Relaxed structures from a DFT study of cyclo[C(CH2CH3)CH2CH2CH2CH2] adsorbed on Ni/Si-terminated NiSi(010) (axes b < a < c)

They can include metastable forms and reference structures, such as a clean host or a free molecule. Learned potentials proposed many of the starting structures, and made any amorphous part.

A slab (C7H13Ni40Si40), relaxed in rev-vdW-DF2 with the first 32 atoms held:
100
Lattice="11.2008 0 0 -5.6004 10.3126 0 0 0 25" pbc="T T F"
Ni 1.742 0.04 6
Ni 7.342 0.04 6
Si -0.473 0.931 6
Si 5.128 0.931 6
Ni 1.058 2.618 6
Ni 6.659 2.618 6
Si 3.273 3.509 6
Si 8.873 3.509 6
Ni 1.742 5.196 6
Ni 7.343 5.196 6
Si -0.473 6.087 6
Si 5.128 6.087 6
Ni 1.058 7.774 6
Ni 6.659 7.774 6
Si -2.328 8.666 6
Si 3.273 8.666 6
Si 2.328 1.647 7.682
Si 7.928 1.647 7.682
Ni -1.058 2.538 7.682
Ni 4.542 2.538 7.682
Si 0.473 4.225 7.682
Si 6.073 4.225 7.682
Ni -1.742 5.117 7.682
Ni 3.858 5.117 7.682
Si -3.273 6.803 7.682
Si 2.328 6.803 7.682
Ni -1.058 7.695 7.682
Ni 4.542 7.695 7.682
Si 0.473 9.382 7.682
Si 6.073 9.382 7.682
Ni -1.742 10.273 7.682
Ni 3.858 10.273 7.682
Si 5.151 0.948 9.324
Ni 1.039 2.623 9.341
Ni 6.666 2.632 9.344
Si 3.254 3.521 9.336
Si 8.864 3.511 9.339
Ni 7.347 5.206 9.347
Si -0.447 6.093 9.342
Si -2.365 8.672 9.328
Ni 1.722 0.05 9.363
Ni 7.365 0.043 9.363
Si -0.492 0.911 9.385
Ni 1.751 5.213 9.362
Si 5.13 6.109 9.359
Ni 1.08 7.79 9.388
Ni 6.645 7.789 9.363
Si 3.302 8.678 9.385
Si 7.949 1.633 11.04
Si 2.332 1.678 11.015
Ni -1.069 2.54 11.013
Ni 4.52 2.548 10.988
Si 0.462 4.212 11.023
Si 6.085 4.198 11.023
Ni -1.726 5.108 10.997
Ni 3.884 5.117 11.024
Si -3.251 6.797 11.033
Ni -1.091 7.702 10.969
Si 0.41 9.417 10.992
Ni -1.75 10.301 10.955
Si 2.373 6.815 11.071
Ni 4.528 7.699 11.112
Si 6.079 9.364 11.076
Ni 3.885 10.25 11.159
Ni 7.259 0.083 12.541
Ni 0.994 7.839 12.47
Ni 1.792 0.105 12.557
Ni 6.649 2.625 12.564
Ni 1.089 2.681 12.593
Ni 1.725 5.227 12.559
Ni 7.389 5.195 12.564
Si 5.297 6.04 12.588
Si -0.413 6.074 12.622
Ni 6.725 7.802 12.601
Si 5.121 0.923 12.669
Si -0.352 0.972 12.656
Si 8.806 3.444 12.687
Si 3.225 3.495 12.671
Si -2.35 8.671 12.65
Si 3.159 8.653 12.824
H 2.69 6.412 14.353
H 5.724 8.25 14.435
C 3.568 8.415 14.725
H 2.165 10.173 14.814
H 5.169 9.863 14.881
H 0.728 8.212 15.072
C 5.008 8.792 15.104
C 3.178 6.971 15.18
H 4.056 6.373 15.47
C 2.537 9.344 15.455
C 1.411 8.421 15.92
C 2.149 7.138 16.309
H 3.021 9.828 16.32
H 1.486 6.264 16.402
C 5.428 8.518 16.548
H -4.736 8.851 16.704
H 0.806 8.853 16.731
H 5.385 7.447 16.792
H 2.66 7.277 17.277
H 4.795 9.056 17.27

A slab (C7H13Ni40Si40), relaxed in rev-vdW-DF2 with the first 32 atoms held:
100
Lattice="11.2008 0 0 -5.6004 10.3126 0 0 0 25" pbc="T T F"
Ni 1.742 0.04 6
Ni 7.342 0.04 6
Si -0.473 0.931 6
Si 5.128 0.931 6
Ni 1.058 2.618 6
Ni 6.659 2.618 6
Si 3.273 3.509 6
Si 8.873 3.509 6
Ni 1.742 5.196 6
Ni 7.343 5.196 6
Si -0.473 6.087 6
Si 5.128 6.087 6
Ni 1.058 7.774 6
Ni 6.659 7.774 6
Si -2.328 8.666 6
Si 3.273 8.666 6
Si 2.328 1.647 7.682
Si 7.928 1.647 7.682
Ni -1.058 2.538 7.682
Ni 4.542 2.538 7.682
Si 0.473 4.225 7.682
Si 6.073 4.225 7.682
Ni -1.742 5.117 7.682
Ni 3.858 5.117 7.682
Si -3.273 6.803 7.682
Si 2.328 6.803 7.682
Ni -1.058 7.695 7.682
Ni 4.542 7.695 7.682
Si 0.473 9.382 7.682
Si 6.073 9.382 7.682
Ni -1.742 10.273 7.682
Ni 3.858 10.273 7.682
Si -0.429 0.937 9.321
Si 8.848 3.527 9.322
Ni 1.767 5.197 9.343
Si -0.45 6.102 9.333
Si 5.139 6.088 9.341
Ni 6.658 7.787 9.347
Si 3.249 8.669 9.34
Ni 1.76 0.051 9.361
Ni 7.322 0.051 9.388
Si 5.098 0.948 9.387
Ni 1.083 2.632 9.36
Ni 6.636 2.627 9.36
Si 3.301 3.489 9.391
Ni 7.335 5.207 9.351
Ni 1.053 7.795 9.362
Si -2.327 8.688 9.359
Ni -1.053 2.559 10.941
Si 7.987 1.683 10.991
Si 0.455 4.258 11.005
Ni -1.724 5.133 10.98
Ni 3.875 5.12 11.026
Si -3.281 6.787 11.027
Si 2.342 6.791 11.025
Ni -1.084 7.699 11.018
Ni 4.53 7.685 10.997
Si 6.05 9.376 11.028
Ni 3.889 10.281 10.956
Si 2.313 1.625 11.073
Si 6.058 4.2 11.051
Si 0.43 9.394 11.07
Ni -1.725 10.285 11.118
Ni 4.518 2.509 11.176
Ni 7.412 0.102 12.467
Ni 1.07 7.802 12.549
Ni 1.665 0.069 12.598
Si -0.469 0.93 12.646
Ni 0.985 2.682 12.552
Ni 6.763 2.661 12.564
Si 3.118 3.542 12.635
Ni 7.366 5.202 12.562
Ni 1.694 5.258 12.583
Ni 6.623 7.789 12.569
Si -2.481 8.627 12.607
Si 3.211 8.648 12.628
Si 8.903 3.5 12.671
Si 5.212 6.041 12.669
Si -0.441 6.081 12.672
Si 5.255 0.917 12.826
H 2.73 1.148 14.26
C 4.855 0.769 14.736
H 6.12 2.638 14.677
H -0.399 8.93 14.687
C 3.354 0.819 15.124
H 3.936 3.554 15.073
H 1.036 9.883 15.053
C -0.047 9.806 15.266
C 5.478 2.056 15.381
H -2.631 10.144 15.419
C 4.305 2.898 15.888
H 6.15 1.772 16.207
C 3.225 1.87 16.237
H 2.215 2.307 16.289
H 4.58 3.56 16.724
C -0.245 9.509 16.755
H 0.312 8.602 17.03
H -1.302 9.334 17.001
H 3.442 1.413 17.216
H 5.721 0.014 17.393

A slab (C7H13Ni40Si40), relaxed in rev-vdW-DF2 with the first 32 atoms held:
100
Lattice="11.2008 0 0 -5.6004 10.3126 0 0 0 25" pbc="T T F"
Ni 1.742 0.04 6
Ni 7.342 0.04 6
Si -0.473 0.931 6
Si 5.128 0.931 6
Ni 1.058 2.618 6
Ni 6.659 2.618 6
Si 3.273 3.509 6
Si 8.873 3.509 6
Ni 1.742 5.196 6
Ni 7.343 5.196 6
Si -0.473 6.087 6
Si 5.128 6.087 6
Ni 1.058 7.774 6
Ni 6.659 7.774 6
Si -2.328 8.666 6
Si 3.273 8.666 6
Si 2.328 1.647 7.682
Si 7.928 1.647 7.682
Ni -1.058 2.538 7.682
Ni 4.542 2.538 7.682
Si 0.473 4.225 7.682
Si 6.073 4.225 7.682
Ni -1.742 5.117 7.682
Ni 3.858 5.117 7.682
Si -3.273 6.803 7.682
Si 2.328 6.803 7.682
Ni -1.058 7.695 7.682
Ni 4.542 7.695 7.682
Si 0.473 9.382 7.682
Si 6.073 9.382 7.682
Ni -1.742 10.273 7.682
Ni 3.858 10.273 7.682
Si -0.444 0.944 9.319
Ni 1.067 2.63 9.343
Ni 6.637 2.621 9.34
Si 3.265 3.508 9.343
Si 8.85 3.522 9.334
Si 5.158 6.092 9.34
Si 3.236 8.673 9.323
Ni 1.767 0.042 9.355
Ni 7.323 0.05 9.355
Si 5.105 0.91 9.384
Ni 1.746 5.207 9.354
Ni 7.352 5.215 9.37
Si -0.476 6.115 9.361
Ni 1.043 7.79 9.37
Ni 6.686 7.791 9.393
Si -2.296 8.677 9.388
Ni 3.857 10.299 10.945
Si 2.343 1.618 11.043
Si 7.928 1.667 11.012
Ni -1.085 2.542 10.976
Ni 4.528 2.527 11.022
Si 0.478 4.186 11.012
Si 6.053 4.203 11.022
Ni -1.718 5.121 11.03
Ni 3.875 5.108 10.995
Si 2.371 6.811 11.026
Ni 4.524 7.709 10.955
Si 6.026 9.425 10.998
Si -3.232 6.822 11.088
Ni -1.081 7.718 11.133
Si 0.483 9.376 11.072
Ni -1.716 10.248 11.161
Ni 1.796 5.199 12.539
Ni 7.317 5.217 12.546
Si -0.268 6.066 12.53
Ni 6.59 7.848 12.492
Ni 1.65 0.084 12.576
Ni 7.403 0.096 12.566
Ni 1.039 2.624 12.553
Ni 6.684 2.669 12.588
Si 5.192 6.08 12.618
Ni 1.149 7.822 12.592
Si -0.5 0.925 12.672
Si 5.257 0.951 12.67
Si 3.199 3.447 12.675
Si 8.813 3.487 12.655
Si 3.286 8.673 12.66
Si -2.452 8.658 12.86
H -1.601 6.25 14.346
H 0.163 8.311 14.406
H 2.311 0.699 14.515
C -1.99 8.371 14.748
C -2.074 6.878 15.134
H -3.113 6.518 15.213
C -0.549 8.709 15.171
H -0.341 9.787 15.234
H -4.035 8.759 15.355
C 2.584 0.338 15.531
C -3.029 9.13 15.619
H 3.571 0.77 15.759
H 1.848 0.78 16.218
H -0.683 5.78 16.42
C -1.252 6.721 16.434
C -0.321 7.959 16.495
H 0.736 7.684 16.62
H -2.866 8.836 16.672
H -1.914 6.678 17.312
H -0.584 8.604 17.347

A slab (C7H13Ni40Si40), relaxed in rev-vdW-DF2 with the first 32 atoms held:
100
Lattice="11.2008 0 0 -5.6004 10.3126 0 0 0 25" pbc="T T F"
Ni 1.742 0.04 6
Ni 7.342 0.04 6
Si -0.473 0.931 6
Si 5.128 0.931 6
Ni 1.058 2.618 6
Ni 6.659 2.618 6
Si 3.273 3.509 6
Si 8.873 3.509 6
Ni 1.742 5.196 6
Ni 7.343 5.196 6
Si -0.473 6.087 6
Si 5.128 6.087 6
Ni 1.058 7.774 6
Ni 6.659 7.774 6
Si -2.328 8.666 6
Si 3.273 8.666 6
Si 2.328 1.647 7.682
Si 7.928 1.647 7.682
Ni -1.058 2.538 7.682
Ni 4.542 2.538 7.682
Si 0.473 4.225 7.682
Si 6.073 4.225 7.682
Ni -1.742 5.117 7.682
Ni 3.858 5.117 7.682
Si -3.273 6.803 7.682
Si 2.328 6.803 7.682
Ni -1.058 7.695 7.682
Ni 4.542 7.695 7.682
Si 0.473 9.382 7.682
Si 6.073 9.382 7.682
Ni -1.742 10.273 7.682
Ni 3.858 10.273 7.682
Ni 1.764 0.041 9.339
Ni 7.338 0.05 9.346
Si -0.452 0.944 9.336
Si 5.142 0.934 9.336
Si 3.25 3.514 9.342
Si 5.169 6.094 9.325
Si 3.252 8.682 9.324
Ni 1.052 2.638 9.362
Ni 6.659 2.632 9.35
Si 8.875 3.53 9.36
Ni 1.722 5.207 9.388
Ni 7.359 5.208 9.364
Si -0.5 6.103 9.386
Ni 1.038 7.783 9.362
Ni 6.682 7.788 9.361
Si -2.304 8.643 9.387
Si 2.34 1.634 11.024
Si 7.916 1.617 11.027
Ni -1.083 2.538 11.025
Ni 4.529 2.527 10.996
Si 6.049 4.221 11.032
Ni 3.891 5.128 10.966
Si 2.387 6.838 10.993
Ni 4.549 7.719 10.95
Si 0.451 9.364 11.04
Si 6.067 9.412 11.011
Ni -1.729 10.277 11.008
Ni 3.88 10.284 10.988
Si 0.428 4.236 11.067
Ni -1.727 5.126 11.112
Si -3.28 6.79 11.079
Ni -1.085 7.669 11.165
Ni 1.807 5.255 12.468
Ni 1.143 7.818 12.548
Ni 7.352 0.041 12.567
Ni 1.709 0.102 12.59
Ni 6.611 2.62 12.563
Ni 1.075 2.65 12.555
Si 3.214 3.492 12.629
Si 8.7 3.464 12.585
Ni 7.272 5.227 12.601
Si 5.145 6.099 12.647
Ni 6.604 7.847 12.556
Si -0.426 0.921 12.668
Si 5.193 0.87 12.677
Si -2.45 8.707 12.664
Si 3.283 8.651 12.672
Si -0.359 6.073 12.82
H 0.109 3.836 14.361
H -2.928 5.684 14.426
C -0.771 5.84 14.721
H 0.647 7.586 14.807
H -2.366 7.296 14.87
H 2.068 5.619 15.099
C -2.211 6.224 15.095
C -0.39 4.395 15.18
H -1.273 3.798 15.458
C 0.261 6.766 15.452
C 1.375 5.838 15.937
C 0.623 4.561 16.323
H -0.227 7.263 16.307
H 1.28 3.684 16.43
C -2.637 5.955 16.539
H 7.528 6.293 16.69
H -2.599 4.884 16.786
H 1.972 6.271 16.753
H 0.1 4.709 17.283
H -2.004 6.492 17.261

A slab (C7H13Ni40Si40), relaxed in rev-vdW-DF2 with the first 32 atoms held:
100
Lattice="11.2008 0 0 -5.6004 10.3126 0 0 0 25" pbc="T T F"
Ni 1.742 0.04 6
Ni 7.342 0.04 6
Si -0.473 0.931 6
Si 5.128 0.931 6
Ni 1.058 2.618 6
Ni 6.659 2.618 6
Si 3.273 3.509 6
Si 8.873 3.509 6
Ni 1.742 5.196 6
Ni 7.343 5.196 6
Si -0.473 6.087 6
Si 5.128 6.087 6
Ni 1.058 7.774 6
Ni 6.659 7.774 6
Si -2.328 8.666 6
Si 3.273 8.666 6
Si 2.328 1.647 7.682
Si 7.928 1.647 7.682
Ni -1.058 2.538 7.682
Ni 4.542 2.538 7.682
Si 0.473 4.225 7.682
Si 6.073 4.225 7.682
Ni -1.742 5.117 7.682
Ni 3.858 5.117 7.682
Si -3.273 6.803 7.682
Si 2.328 6.803 7.682
Ni -1.058 7.695 7.682
Ni 4.542 7.695 7.682
Si 0.473 9.382 7.682
Si 6.073 9.382 7.682
Ni -1.742 10.273 7.682
Ni 3.858 10.273 7.682
Si -0.443 0.936 9.34
Si 8.836 3.517 9.323
Si -0.444 6.101 9.319
Ni 1.067 7.786 9.343
Ni 6.637 7.777 9.34
Si -2.351 8.678 9.334
Si 3.264 8.664 9.343
Ni 1.752 0.059 9.37
Ni 7.346 0.051 9.354
Si 5.124 0.959 9.361
Ni 1.086 2.635 9.393
Ni 6.643 2.634 9.37
Si 3.305 3.521 9.388
Ni 1.767 5.199 9.355
Ni 7.323 5.206 9.355
Si 5.105 6.067 9.384
Ni -1.744 5.143 10.944
Si 7.972 1.655 11.026
Ni -1.077 2.553 10.956
Si 0.426 4.269 10.998
Si -3.273 6.823 11.012
Si 2.342 6.774 11.043
Ni -1.086 7.699 10.976
Ni 4.527 7.684 11.021
Si 0.478 9.342 11.013
Si 6.053 9.359 11.022
Ni -1.718 10.278 11.031
Ni 3.875 10.264 10.995
Si 2.368 1.666 11.088
Ni 4.519 2.562 11.134
Si 6.083 4.22 11.072
Ni 3.884 5.092 11.161
Ni 7.396 0.043 12.54
Ni 1.717 0.061 12.546
Si 5.333 0.912 12.53
Ni 0.989 2.691 12.492
Si -0.409 0.923 12.619
Ni 6.749 2.668 12.592
Ni 1.65 5.24 12.576
Ni 7.402 5.253 12.566
Ni 1.039 7.78 12.553
Ni 6.684 7.825 12.588
Si 8.886 3.518 12.66
Si -0.5 6.081 12.672
Si 5.256 6.108 12.67
Si -2.388 8.644 12.655
Si 3.199 8.603 12.675
Si 3.148 3.501 12.862
H 4.024 1.098 14.351
H 5.762 3.18 14.414
H 2.295 5.844 14.522
C 3.608 3.215 14.751
C 3.545 1.722 15.14
H 2.511 1.349 15.221
C 5.043 3.574 15.174
H 5.238 4.656 15.231
H 1.555 3.579 15.345
C 2.554 5.479 15.541
C 2.556 3.959 15.619
H 3.532 5.92 15.788
H 1.802 5.909 16.219
H 4.963 0.651 16.419
C 4.372 1.578 16.438
C 5.276 2.836 16.504
H 6.338 2.585 16.642
H 2.713 3.659 16.672
H 3.714 1.515 17.317
H 4.989 3.479 17.35
